Relaxed structures from a DFT study of one Cl2 molecule in amorphous sp²-bonded BN

They can include metastable forms, forms that only their symmetry keeps from distorting, and reference structures, such as a clean host or a free molecule. Many lattices were held, and may come from another functional. Learned potentials proposed many of the starting structures, and made any amorphous part.

A cell of the film with one added Cl2 (66 B, 2 Cl and 66 N atoms), relaxed in r2SCAN+rVV10:
134
Lattice="10.9926 0.2315 -0.1493 0.2331 10.9581 -0.2662 -0.1488 -0.2657 10.8609" pbc="T T T"
N 9.012 0.798 -0.124
N 10.702 7.446 -0.054
B 9.351 7.916 0.003
B 8.108 1.881 0.163
N 8.102 7.157 0.152
B 8.919 10.523 0.316
B 0.135 5.805 0.418
N 3.783 8.789 0.646
B 3.038 3.274 0.688
B 5.205 8.59 0.657
B 3.082 0.831 0.753
N 3.896 2.083 0.803
N 7.777 4.643 0.761
B 8.001 6.058 1.094
N 7.872 2.208 1.523
N 3.28 4.394 1.553
B 6.736 10.505 1.604
N 8.188 10.727 1.592
B 5.029 2.037 1.72
N 0.863 5.576 1.671
N 6.107 9.142 1.714
B 3.133 9.573 1.68
B 7.872 3.6 1.823
B 2.334 5.476 1.819
N 3.189 0.019 1.941
N 5.592 0.672 1.934
Cl 0.143 1.808 2.149
B 4.465 4.317 2.436
N 2.864 6.66 2.427
B 8.092 1.131 2.479
N 8.357 6.304 2.486
B 4.333 0.471 2.703
N 2.255 9.056 2.66
N 5.12 3.044 2.78
B 1.918 7.688 2.799
B 4.215 6.734 2.878
B 9.065 5.132 3.012
N 4.961 5.519 2.995
B 0.302 6.053 3.018
B 6.096 8.528 3.014
N 8.391 3.886 3.12
N 4.804 7.933 3.445
Cl 1.585 2.174 3.478
N 10.399 5.303 3.457
B 7.598 6.872 3.563
N 0.776 7.281 3.61
N 8.451 1.452 3.851
N 7.297 8.322 3.852
B 2.231 9.72 3.942
N 4.443 1.084 4.027
B 8.92 2.847 3.962
B 5.088 2.4 4.146
B 5.527 5.563 4.351
N 3.59 9.956 4.482
N 6.855 5.935 4.562
B 4.157 8.555 4.579
B 0.518 8.216 4.744
N 0.99 9.584 4.693
B 10.385 4.689 4.77
B 4.372 -0.01 4.93
N 9.935 3.277 4.911
B 8.871 0.714 5.069
B 7.677 8.227 5.255
N 10.291 0.884 5.503
N 5.393 2.976 5.478
N 4.563 5.35 5.474
N 8.625 7.109 5.502
B 0.632 10.681 5.618
B 10.651 2.29 5.687
B 7.745 5.932 5.665
N 5.651 10.83 5.682
B 9.996 6.942 5.779
N 4.057 7.857 5.812
N 10.439 5.545 5.909
N 10.951 8.033 5.879
B 6.955 10.29 5.871
B 4.528 4.038 6.035
N 8.022 0.052 6.051
B 3.879 6.421 6.136
N 7.069 8.907 6.365
N 0.742 2.453 6.739
N 8.083 5.042 6.724
B 5.826 2.358 6.77
B 9.515 4.873 6.825
N 1.364 0.019 6.913
B 4.41 8.68 6.95
B 4.578 0.161 7.158
N 3.675 3.742 7.202
N 2.96 6.151 7.25
B 2.468 9.899 7.161
B 8.804 10.954 7.163
B 1.514 1.377 7.336
B 0.573 8.086 7.294
N 3.917 10.042 7.273
N 1.955 8.565 7.402
N 4.779 1.547 7.523
N 6.96 2.855 7.572
B 0.538 3.62 7.622
B 6.663 8.256 7.645
B 2.75 4.755 7.678
B 3.633 2.386 7.781
N 10.141 4.085 7.825
B 7.621 4.155 7.768
N 5.283 7.992 7.902
N 9.103 9.724 7.883
B 2.67 7.41 7.986
N 8.756 1.137 8.314
N 2.473 1.724 8.378
N 1.526 4.354 8.399
B 10.433 9.624 8.448
N 10.887 8.187 8.47
B 7.706 2.086 8.604
N 7.508 7.976 8.776
B 8.542 8.921 8.965
N 11.031 10.775 9.045
N 8.198 4.569 9.111
B 9.697 4.575 9.1
B 4.746 7.657 9.197
N 3.296 7.561 9.287
B 9.518 0.556 9.468
B 2.107 1.681 9.751
B 1.129 3.987 9.771
N 7.479 2.459 9.988
B 0.325 7.907 10.033
B 1.24 10.283 10.016
N 10.777 4.738 10.103
B 7.006 7.441 10.074
B 7.673 3.865 10.268
N 5.6 7.619 10.365
B 2.764 8.29 10.413
N 1.396 8.869 10.434
N 9.017 9.047 10.395
N 1.96 0.416 10.547
N 1.933 2.981 10.481

A cell of the film with one added Cl2 (66 B, 2 Cl and 66 N atoms), relaxed in r2SCAN+rVV10:
134
Lattice="10.9926 0.2315 -0.1493 0.2331 10.9581 -0.2662 -0.1488 -0.2657 10.8609" pbc="T T T"
N 10.712 7.412 -0.101
B 9.354 7.874 -0.022
N 8.103 7.117 0.124
B 7.983 1.836 0.154
B 8.851 10.479 0.326
B 0.168 5.796 0.411
N 3.784 8.813 0.64
B 3.097 3.279 0.687
B 5.202 8.579 0.66
B 3.076 0.849 0.767
N 3.929 2.075 0.822
N 7.747 4.619 0.752
Cl 10.847 2.89 0.96
B 7.99 6.029 1.076
N 7.778 2.176 1.521
N 3.28 4.372 1.598
B 6.712 10.475 1.645
N 8.157 10.697 1.627
N 0.878 5.605 1.668
N 6.109 9.102 1.719
B 3.124 9.588 1.678
B 5.048 2.014 1.754
B 7.838 3.572 1.81
B 2.345 5.466 1.84
N 3.142 0.041 1.962
N 5.558 0.632 2.006
Cl 0.098 1.023 2.302
N 2.877 6.649 2.446
B 8.053 1.116 2.484
B 4.48 4.303 2.461
N 8.354 6.289 2.464
B 4.28 0.483 2.745
N 2.262 9.047 2.661
N 5.143 3.037 2.796
B 1.932 7.681 2.806
B 4.226 6.721 2.895
B 9.071 5.12 2.983
N 4.98 5.511 3.005
B 0.3 6.07 3.014
B 6.103 8.503 3.022
N 8.41 3.868 3.082
N 10.397 5.319 3.442
N 4.813 7.918 3.462
B 7.608 6.855 3.55
N 0.784 7.285 3.616
N 8.428 1.458 3.855
B 8.929 2.84 3.937
N 7.309 8.3 3.855
B 2.232 9.716 3.939
N 4.373 1.122 4.063
B 5.069 2.409 4.161
B 5.554 5.562 4.357
N 3.591 9.956 4.472
N 6.889 5.913 4.558
B 4.163 8.561 4.58
B 10.395 4.694 4.749
B 0.521 8.221 4.745
N 0.985 9.594 4.684
B 4.353 0.007 4.939
N 9.963 3.277 4.869
B 8.862 0.724 5.067
B 7.687 8.22 5.259
N 10.288 0.894 5.493
N 5.406 2.998 5.477
N 4.59 5.374 5.484
N 8.637 7.11 5.522
B 0.622 10.686 5.616
B 10.665 2.298 5.66
B 7.768 5.928 5.669
N 5.648 10.829 5.674
B 10.008 6.944 5.781
N 4.066 7.878 5.819
N 10.456 5.542 5.896
N 10.956 8.042 5.879
B 6.952 10.291 5.865
B 4.549 4.06 6.038
N 8.02 0.054 6.052
B 3.901 6.444 6.14
N 7.074 8.909 6.361
N 0.762 2.465 6.706
N 8.108 5.044 6.737
B 5.83 2.375 6.761
B 9.539 4.879 6.827
N 1.347 0.022 6.915
B 4.408 8.706 6.953
B 4.579 0.176 7.15
N 3.695 3.763 7.201
N 2.977 6.171 7.247
B 2.462 9.912 7.162
B 1.516 1.384 7.314
B 0.569 8.11 7.294
N 3.91 10.066 7.27
B 8.555 0.013 7.436
N 1.954 8.579 7.399
N 4.787 1.561 7.51
N 6.957 2.868 7.56
B 0.563 3.632 7.596
B 6.662 8.265 7.641
B 2.773 4.777 7.666
B 3.643 2.402 7.762
B 7.645 4.143 7.764
N 10.174 4.09 7.82
N 5.28 8.024 7.908
N 9.087 9.751 7.914
B 2.673 7.427 7.982
N 8.733 1.161 8.311
N 2.482 1.729 8.343
N 1.542 4.378 8.375
N 10.888 8.224 8.469
B 10.423 9.656 8.475
B 7.667 2.087 8.603
N 7.506 7.966 8.769
B 8.534 8.913 8.975
N 8.238 4.512 9.118
B 9.723 4.514 9.109
N 10.99 10.805 9.098
B 4.743 7.672 9.197
N 3.29 7.581 9.286
B 9.435 0.541 9.484
B 2.16 1.692 9.724
B 1.206 3.986 9.743
N 7.391 2.444 9.982
B 0.329 7.923 10.027
B 1.223 10.319 10.036
N 10.824 4.657 10.133
B 7.001 7.424 10.065
B 7.65 3.835 10.265
N 2.075 3.022 10.418
N 5.596 7.609 10.364
B 2.761 8.318 10.408
N 1.392 8.895 10.437
N 9.012 9.01 10.41
N 1.969 0.447 10.542
N 8.682 0.46 10.693

A cell of the film with one added Cl2 (66 B, 2 Cl and 66 N atoms), relaxed in r2SCAN+rVV10:
134
Lattice="10.9552 0.1116 -0.0539 0.1115 10.958 -0.0725 -0.0525 -0.0723 10.4392" pbc="T T T"
B 2.276 9.899 0.004
N 8.028 5.557 0.081
B 9.683 10.358 0.084
B 3.841 1.914 0.176
B 4.717 6.707 0.224
B 8.607 6.979 0.176
N 9.981 0.821 0.349
B 5.715 0.128 0.384
N 3.247 6.896 0.382
B 6.742 4.991 0.534
N 10.053 7.183 0.489
N 6.653 3.465 0.56
Cl 0.396 3.617 0.612
B 0.41 0.588 0.698
N 5.581 5.817 1.048
B 10.821 8.226 1.131
N 7.728 1.267 1.307
N 10.128 9.536 1.258
B 9.183 1.27 1.44
N 2.683 10.009 1.379
N 3.214 1.629 1.466
B 2.401 6.893 1.533
B 7.347 2.699 1.576
N 1.257 7.947 1.608
B 2.363 0.511 1.748
N 5.936 10.839 1.783
B 7.247 0.1 2.04
N 0.954 0.824 1.998
Cl 10.372 4.602 2.13
B 1.856 9.192 2.218
B 5.299 5.688 2.503
B 3.179 2.477 2.644
B 9.62 9.749 2.599
N 2.855 6.164 2.668
N 8.188 10.127 2.731
N 9.675 1.507 2.778
B 3.198 4.763 2.809
N 7.854 3.141 2.857
N 2.312 3.642 2.871
B 5.341 10.215 2.932
B 0.151 1.424 2.992
N 4.606 4.509 3
B 7.466 9.029 3.33
N 5.876 6.676 3.42
N 6.057 9.11 3.502
B 8.608 2.117 3.608
N 1.797 9.543 3.644
N 4.122 2.252 3.729
B 7.299 6.618 3.708
N 8.145 7.81 3.725
B 5.239 7.951 3.68
N 4.129 10.669 3.684
B 1.254 3.51 3.838
N 10.295 9.09 3.769
B 4.974 3.42 3.854
B 7.332 4.061 3.857
B 2.867 7.027 3.85
N 3.821 8.152 3.945
B 3.269 9.517 3.927
B 9.584 7.863 4.013
N 0.678 2.181 4.106
N 7.923 5.363 4.077
B 4.491 1.008 4.281
B 0.677 9.159 4.448
B 0.62 6.023 4.526
N 10.203 6.605 4.459
N 6.228 3.382 4.564
N 0.811 4.587 4.711
N 1.808 6.87 4.726
N 8.107 1.781 4.968
B 6.639 2.067 4.994
B 8.989 5.847 4.966
N 5.61 1.051 5.273
B 0.126 1.92 5.377
N 10.286 0.885 5.777
N 0.917 8.815 5.893
B 8.854 1.038 6.002
B 0.485 4.228 6.03
B 1.738 7.618 5.972
N 8.82 6.043 6.35
N 0.402 2.865 6.401
B 5.203 1.073 6.66
B 10.152 6.406 6.884
B 10.864 8.933 6.927
B 10.847 0.389 7.007
N 0.097 5.136 7.075
N 4.316 2.096 7.247
N 2.143 6.923 7.204
N 8.307 0.616 7.349
B 4.45 3.572 7.448
B 3.212 5.871 7.41
N 4.516 6.47 7.363
N 5.753 4.24 7.515
B 7.989 5.676 7.458
N 10.619 7.595 7.463
N 10.377 10.128 7.474
B 5.702 5.693 7.563
N 5.87 0.215 7.654
B 0.68 2.447 7.713
N 3.217 4.385 7.774
N 0.749 1.052 7.907
N 4.613 9.09 7.89
B 7.037 1.055 7.972
N 6.899 6.487 7.959
B 0.983 6.999 8.05
B 6.974 3.619 8.101
B 9.119 10.56 8.082
N 8.155 4.391 8.198
B 4.708 7.687 8.22
N 3.001 0.132 8.433
B 3.607 1.485 8.352
B 0.094 4.612 8.37
B 5.644 10.075 8.371
B 3.412 9.667 8.464
N 6.862 2.291 8.7
N 0.969 3.49 8.732
B 2.435 3.546 8.721
B 1.606 0.405 8.857
B 6.633 7.127 9.239
N 10.131 5.349 9.259
N 3.135 2.433 9.412
B 8.786 4.909 9.429
N 2.581 8.877 9.395
N 8.777 9.973 9.408
N 1.118 6.743 9.456
N 5.228 7.286 9.533
B 7.544 9.271 9.809
N 6.267 10.028 9.759
B 2.329 7.499 9.862
B 6.175 2.343 9.977
B 10.788 6.409 9.972
N 7.628 7.84 10.074
N 1.342 10.894 10.053
N 5.134 1.353 10.332

A cell of the film with one added Cl2 (66 B, 2 Cl and 66 N atoms), relaxed in r2SCAN+rVV10:
134
Lattice="10.9552 0.1116 -0.0539 0.1115 10.958 -0.0725 -0.0525 -0.0723 10.4392" pbc="T T T"
B 2.256 9.939 -0.002
B 9.727 10.409 0.064
B 3.876 1.954 0.181
N 8.091 5.571 0.169
N 9.998 0.89 0.318
B 4.741 6.729 0.254
B 8.668 6.985 0.252
B 5.751 0.193 0.413
N 3.278 6.933 0.403
B 6.778 5.004 0.548
B 0.428 0.677 0.648
N 6.707 3.492 0.587
N 10.117 7.152 0.56
N 5.569 5.761 1.007
B 10.863 8.251 1.129
N 10.18 9.577 1.218
N 7.761 1.322 1.306
B 9.207 1.292 1.43
N 2.666 10.063 1.374
N 3.251 1.656 1.467
B 2.407 6.911 1.53
B 7.419 2.747 1.59
N 1.293 7.986 1.6
B 2.365 0.568 1.702
N 5.807 0.076 1.9
N 0.968 0.931 1.942
B 7.243 0.175 2.029
B 1.862 9.232 2.216
B 5.259 5.576 2.441
B 9.609 9.756 2.539
N 2.763 6.12 2.648
N 8.152 10.098 2.6
B 3.113 2.474 2.655
N 9.687 1.48 2.778
N 2.193 3.625 2.826
B 3.106 4.726 2.755
B 5.307 10.196 2.822
N 7.965 3.204 2.864
N 4.511 4.423 2.915
B 0.155 1.437 2.976
B 7.399 8.932 3.011
N 5.962 8.955 3.045
N 5.816 6.553 3.358
N 8.102 7.747 3.468
B 5.174 7.849 3.466
B 8.642 2.136 3.612
B 7.255 6.563 3.617
N 10.255 9.073 3.707
N 1.782 9.55 3.656
N 4.178 10.597 3.707
N 4.004 2.22 3.791
B 4.899 3.367 3.814
B 1.177 3.51 3.842
B 2.803 6.978 3.83
B 7.322 4.059 3.856
B 9.516 7.85 3.906
N 3.786 8.088 3.878
B 3.27 9.474 3.914
N 0.654 2.172 4.111
N 7.856 5.364 4.147
B 4.459 0.975 4.292
N 10.117 6.627 4.45
B 0.635 9.134 4.427
N 6.185 3.335 4.458
B 0.521 6.024 4.511
N 0.644 4.576 4.676
N 1.75 6.828 4.718
N 8.098 1.791 4.961
B 6.621 2.048 4.951
B 8.931 5.865 5
N 5.601 1.035 5.271
B 0.086 1.903 5.367
N 10.27 0.848 5.739
Cl 6.278 8.238 5.871
N 0.851 8.76 5.879
B 8.853 1.074 6.013
B 0.359 4.218 6.034
B 1.686 7.57 5.969
Cl 8.046 9.023 6.266
N 0.313 2.856 6.391
N 8.788 6.042 6.395
B 5.24 1.087 6.675
B 10.835 8.898 6.942
B 10.859 0.357 6.954
B 10.123 6.381 6.953
N 0.035 5.098 7.142
N 2.122 6.902 7.205
N 4.371 2.119 7.268
N 8.368 0.741 7.399
B 4.487 3.597 7.475
B 7.999 5.688 7.545
B 3.222 5.881 7.465
N 4.517 6.505 7.52
N 10.611 7.567 7.524
N 10.358 10.122 7.455
N 5.792 4.278 7.559
N 5.928 0.244 7.682
B 0.689 2.421 7.681
B 5.715 5.724 7.691
N 0.8 1.012 7.814
N 3.24 4.393 7.787
B 7.077 1.114 8.004
N 4.642 9.14 8
N 6.923 6.48 8.103
B 0.988 6.974 8.086
B 9.134 10.623 8.098
B 7.021 3.661 8.156
N 8.211 4.421 8.296
B 4.735 7.743 8.344
N 3.042 0.163 8.45
B 3.67 1.511 8.382
B 0.127 4.529 8.436
B 5.686 10.127 8.434
B 3.43 9.705 8.513
N 6.89 2.336 8.737
N 0.996 3.413 8.715
B 2.44 3.526 8.724
B 1.636 0.42 8.813
B 6.685 7.176 9.345
N 3.186 2.461 9.427
N 2.552 8.904 9.4
N 8.803 10.017 9.414
N 10.26 5.182 9.465
N 1.156 6.717 9.492
B 8.863 4.874 9.551
N 5.286 7.38 9.639
N 6.315 10.07 9.82
B 2.342 7.523 9.884
B 7.594 9.307 9.866
B 6.206 2.378 10.005
N 1.241 -0.007 10.094
B 10.868 6.326 10.077
N 7.697 7.876 10.167
N 5.161 1.391 10.318

A cell of the film with one added Cl2 (66 B, 2 Cl and 66 N atoms), relaxed in r2SCAN+rVV10:
134
Lattice="10.8452 0.2062 -0.0122 0.2051 10.6247 0.0853 -0.0116 0.0853 10.9186" pbc="T T T"
N 4.727 0.263 0.113
N 6.765 1.632 0.125
B 10.4 2.67 0.25
N 2.486 3.742 0.263
B 3.371 4.899 0.369
N 10.794 1.315 0.625
B 1.027 7.729 0.617
B 1.376 1.155 0.913
N 10.553 7.477 0.889
B 10.129 10.769 0.93
N 8.864 4.987 1.04
B 5.646 5.63 0.988
B 3.195 8.918 1.144
N 0.099 3.502 1.16
N 4.434 4.924 1.335
B 1.488 3.7 1.366
B 6.957 1.251 1.514
N 1.988 8.212 1.62
B 5.006 10.544 1.566
B 10.024 4.589 1.815
B 8.103 6.011 1.787
N 6.663 5.932 1.994
N 4.091 9.551 2.087
N 1.988 1.22 2.223
B 10.025 7.626 2.209
N 5.81 0.659 2.258
N 8.124 1.732 2.286
N 9.739 10.367 2.318
B 2.868 2.396 2.493
B 4.508 4.11 2.542
N 2.142 3.712 2.629
N 4.24 2.624 2.667
N 8.856 6.927 2.671
B 8.917 0.765 3.033
B 5.443 1.856 2.955
B 1.522 7.903 3.006
N 10.268 4.982 3.207
N 10.916 8.308 3.169
B 10.73 9.722 3.183
B 7.778 2.671 3.328
B 1.744 0.41 3.403
B 6.236 5.743 3.395
N 5.287 4.678 3.59
B 3.932 9.689 3.552
B 9.534 6.123 3.706
N 6.413 2.581 3.751
B 1.732 3.956 3.994
N 0.724 10.422 4.034
N 3.006 0.127 4.09
B 10.189 3.748 4.051
N 2.268 7.356 4.091
N 8.834 3.254 4.21
N 9.116 0.871 4.526
B 5.762 3.647 4.496
B 3.679 7.477 4.488
N 4.457 8.709 4.451
N 0.66 3.117 4.611
N 2.487 4.975 4.64
N 6.745 6.378 4.647
B 10.48 0.636 4.945
B 1.706 6.205 4.873
N 9.333 6.282 5.127
B 8.652 2.135 5.199
N 4.314 6.452 5.242
B 3.265 0.561 5.435
B 7.942 6 5.404
B 1.169 2.077 5.47
B 5.669 6.897 5.469
B 3.479 5.338 5.618
N 2.605 1.815 5.813
B 4.848 9.111 5.803
N 5.743 3.623 5.936
N 0.194 1.196 6.113
N 0.883 6.067 6.075
B 10.296 6.174 6.21
B 7.198 3.794 6.301
N 8.011 2.531 6.41
Cl 7.931 8.821 6.398
N 4.399 10.386 6.355
N 5.715 8.066 6.462
N 7.674 5.113 6.554
B 5.244 2.475 6.704
Cl 10.026 9.142 6.709
N 5.986 1.263 7.043
N 3.146 5.182 7.033
B 1.774 5.662 7.225
B 2.788 2.067 7.267
B 7.329 1.691 7.414
B 4.986 0.229 7.452
B 0.368 1.277 7.534
N 4.068 2.589 7.621
N 9.762 5.917 7.552
B 8.367 5.579 7.725
B 4.269 5.493 7.916
B 5.539 7.735 7.926
N 1.688 1.662 8.111
N 4.512 6.876 8.422
N 5.238 4.57 8.537
N 10.188 1.264 8.579
N 1.234 5.854 8.552
B 10.643 5.952 8.672
N 7.795 1.814 8.763
B 4.618 3.281 8.8
N 5.131 10.178 8.816
N 7.537 5.888 8.905
N 6.568 8.193 8.866
B 9.176 2.227 9.098
B 6.448 9.553 9.206
B 6.237 5.431 9.322
B 7.617 7.339 9.346
B 1.732 0.965 9.398
N 1.323 10.228 9.511
B 10.741 10.8 9.545
B 1.932 6.517 9.655
B 7.327 1.046 9.903
B 4.44 6.54 9.886
N 7.524 10.19 9.879
N 10.054 5.825 9.997
B 2.02 9.066 9.951
N 4.452 2.638 10.106
N 9.517 3.243 10.119
N 1.332 7.776 10.094
N 8.695 7.951 10.106
B 4.365 10.12 10.122
B 8.676 9.412 10.23
N 3.168 6.069 10.348
N 5.688 6.143 10.511
N 2.195 1.484 10.644
B 3.041 2.66 10.614
B 9.358 4.725 10.566
B 9.783 7.129 10.627
N 3.357 9.191 10.586
N 9.839 10.218 10.61
B 5.292 1.622 10.681

A cell of the film with one added Cl2 (66 B, 2 Cl and 66 N atoms), relaxed in r2SCAN+rVV10:
134
Lattice="10.8452 0.2062 -0.0122 0.2051 10.6247 0.0853 -0.0116 0.0853 10.9186" pbc="T T T"
N 4.73 0.262 0.101
N 6.765 1.631 0.143
N 2.488 3.784 0.246
B 10.387 2.684 0.254
B 3.386 4.933 0.35
B 1.033 7.73 0.612
N 10.778 1.333 0.651
B 1.362 1.18 0.938
N 10.564 7.474 0.895
N 8.862 5.007 1.037
B 5.66 5.666 0.979
B 10.117 10.784 0.968
N 0.095 3.526 1.147
B 3.197 8.918 1.134
B 1.487 3.727 1.348
N 4.452 4.943 1.317
B 6.948 1.244 1.529
N 1.996 8.207 1.611
B 4.998 10.545 1.558
B 10.015 4.6 1.816
B 8.107 6.035 1.783
N 6.67 5.969 1.986
N 4.083 9.557 2.077
N 1.981 1.234 2.242
B 10.036 7.635 2.214
N 5.797 0.654 2.261
N 8.113 1.715 2.312
N 9.736 10.369 2.353
B 2.868 2.413 2.485
B 4.54 4.115 2.516
N 4.242 2.635 2.648
N 2.135 3.721 2.61
N 8.866 6.941 2.674
B 5.431 1.849 2.96
B 1.528 7.878 2.993
B 8.895 0.747 3.069
N 10.241 4.975 3.217
N 10.93 8.32 3.171
B 10.74 9.73 3.205
B 1.751 0.422 3.418
B 7.766 2.651 3.355
B 6.256 5.752 3.386
B 3.923 9.675 3.545
N 5.33 4.666 3.562
B 9.525 6.13 3.713
N 6.399 2.554 3.776
B 1.739 3.929 3.983
N 2.266 7.275 4.045
N 3.016 0.129 4.087
B 10.181 3.734 4.054
N 0.72 10.447 4.058
N 8.831 3.232 4.231
B 3.681 7.423 4.443
N 4.42 8.677 4.429
B 5.76 3.64 4.496
N 9.09 0.843 4.572
N 0.66 3.101 4.596
N 6.756 6.384 4.636
N 2.511 4.912 4.653
B 1.718 6.141 4.855
B 10.472 0.67 4.955
N 9.326 6.306 5.139
B 8.64 2.127 5.233
N 4.328 6.406 5.188
B 3.259 0.546 5.438
B 7.935 5.999 5.402
B 1.16 2.079 5.482
B 5.662 6.9 5.454
B 3.503 5.314 5.616
N 2.59 1.789 5.835
B 4.857 9.062 5.785
N 5.718 3.627 5.938
N 0.16 1.235 6.135
N 0.886 5.997 6.056
B 10.303 6.128 6.204
B 7.171 3.799 6.309
N 7.981 2.536 6.431
N 5.688 8.051 6.418
N 4.383 10.353 6.354
N 7.667 5.112 6.551
B 5.217 2.473 6.706
Cl 1.901 9.002 6.859
N 5.958 1.251 7.036
N 3.169 5.202 7.037
Cl 10.759 8.983 6.986
B 1.791 5.649 7.219
B 2.776 2.054 7.288
B 4.979 0.194 7.439
B 7.294 1.693 7.428
N 9.774 5.876 7.548
B 0.348 1.287 7.561
N 4.051 2.601 7.633
B 8.376 5.552 7.724
B 4.292 5.514 7.92
B 5.589 7.738 7.851
N 1.674 1.65 8.136
N 4.567 6.895 8.412
N 1.246 5.864 8.542
N 10.162 1.259 8.598
N 5.246 4.577 8.551
B 10.659 5.936 8.671
N 6.677 8.208 8.731
N 7.764 1.803 8.775
B 4.617 3.293 8.81
N 5.15 10.144 8.807
N 7.56 5.876 8.908
B 9.148 2.225 9.109
B 6.485 9.54 9.16
B 6.248 5.452 9.324
B 7.665 7.341 9.303
B 1.722 0.984 9.441
B 1.95 6.538 9.64
N 1.302 10.263 9.605
B 10.728 10.822 9.601
B 7.313 1.033 9.923
B 4.472 6.584 9.871
N 7.52 10.175 9.9
N 10.07 5.824 9.995
B 2.013 9.084 9.97
N 4.452 2.647 10.115
N 9.498 3.247 10.122
N 1.332 7.788 10.086
N 8.717 7.951 10.104
B 4.382 10.109 10.112
N 3.196 6.101 10.325
B 8.675 9.409 10.259
N 5.716 6.197 10.508
B 3.043 2.689 10.626
B 9.354 4.735 10.563
B 9.8 7.127 10.63
N 3.366 9.19 10.577
N 2.187 1.522 10.676
B 5.29 1.627 10.687
N 9.82 10.23 10.654

A cell of the film with one added Cl2 (66 B, 2 Cl and 66 N atoms), relaxed in r2SCAN+rVV10:
134
Lattice="11.0227 0.1181 -0.1076 0.1156 10.664 0.1568 -0.1071 0.159 11.0106" pbc="T T T"
N 5.826 4.438 0.134
B 5.732 10.044 0.116
N 8.459 4 0.33
B 9.553 4.968 0.321
B 2.397 0.998 0.448
N 10.789 2.915 0.384
B 9.245 2.777 0.47
N 8.216 7.695 0.535
N 8.651 1.448 0.604
N 3.318 4.398 0.562
B 7.119 4.528 0.831
B 4.631 4.975 0.842
N 2.137 2.306 0.985
B 10.252 9.398 1.038
B 7.783 8.999 1.054
N 6.375 9.364 1.208
B 3.54 9.578 1.216
B 0.73 2.168 1.369
N 8.882 9.786 1.379
B 2.752 3.502 1.544
N 9.7 5.818 1.517
B 8.819 7.032 1.629
N 2.507 10.533 1.572
B 8.852 0.478 1.694
N 4.803 6.063 1.715
Cl 5.54 2.138 1.8
N 4.109 8.432 1.927
N 7.162 5.323 2.017
B 5.567 8.515 2.052
N 0.344 9.454 2.051
B 6.114 6.293 2.242
B 3.81 7.02 2.247
B 1.177 10.616 2.193
N 0.466 1.254 2.441
B 10.955 5.878 2.386
B 8.48 5.582 2.731
N 0.501 7.03 2.819
B 11.049 8.555 2.901
N 2.688 3.708 3.02
N 8.62 7.089 3.033
N 6.248 7.574 2.964
N 9.287 0.547 3.083
N 0.238 4.427 3.061
Cl 5.333 0.817 3.327
B 10.357 1.516 3.251
N 2.933 6.559 3.279
B 10.066 3.896 3.53
B 1.452 3.855 3.718
N 8.832 4.574 3.722
B 1.697 7.152 3.652
B 7.507 7.657 3.711
B 3.662 3.736 4.104
N 10.243 2.592 4.21
N 10.45 8.98 4.167
B 9.537 10.104 4.267
B 3.749 6.149 4.428
N 4.46 4.897 4.49
N 1.547 7.862 4.878
B 8.688 4.858 5.147
N 7.575 7.993 5.144
N 3.552 2.722 5.169
N 1.32 3.53 5.181
B 0.182 8.173 5.299
B 0.023 2.993 5.43
N 8.771 10.221 5.508
B 5.316 4.649 5.645
N 3.729 7.006 5.588
N 9.225 6.134 5.672
B 4.777 2.291 5.755
N 5.822 3.273 5.767
B 7.663 9.33 5.755
B 2.58 7.81 5.863
B 7.16 2.858 6.003
B 2.466 3.067 6.031
N 8.157 3.897 6.061
B 8.077 6.996 6.058
N 7.394 1.449 6.25
B 8.649 0.712 6.266
N 4.897 0.958 6.348
B 6.273 0.51 6.367
N 10.95 7.834 6.532
N 10.472 3.179 6.639
N 5.545 5.695 6.614
B 4.752 6.917 6.584
B 10.24 6.533 6.651
N 6.657 9.762 6.69
B 9.193 3.659 7.046
N 2.354 8.42 7.186
N 9.752 0.853 7.258
B 10.656 1.969 7.419
N 7.513 6.791 7.441
N 2.649 3.068 7.499
N 4.836 8.099 7.487
B 6.606 5.657 7.643
B 1.006 8.082 7.628
B 4.331 0.727 7.689
B 6.123 8.797 7.677
B 3.651 8.897 7.748
N 10.5 5.906 7.926
B 3.903 3.085 8.346
N 3.832 10.239 8.429
N 0.656 1.904 8.486
B 1.578 3.039 8.525
N 8.983 3.888 8.463
N 4.705 1.889 8.593
B 7.915 7.616 8.592
B 9.861 10.854 8.721
N 6.575 4.688 8.77
B 9.895 4.945 8.809
B 10.482 7.052 8.833
N 7.033 8.74 8.86
B 7.613 3.689 8.998
N 0.545 7.92 9.013
B 0.997 0.767 9.262
B 5.955 1.65 9.316
N 4.074 4.202 9.271
N 9.133 7.417 9.309
B 7.42 10.052 9.392
N 0.142 10.39 9.443
N 7.171 2.378 9.489
N 8.625 10.75 9.467
N 1.573 3.849 9.727
B 5.442 4.469 9.71
B 0.156 8.992 9.879
B 3.459 10.579 9.858
N 6.335 0.308 9.997
N 2.235 0.733 10.043
B 7.87 1.222 10.244
B 2.915 4.244 10.18
N 10.393 5.154 10.221
B 0.287 3.918 10.54
B 9.185 8.026 10.573
N 10.355 8.752 10.903
N 4.214 10.129 11.011
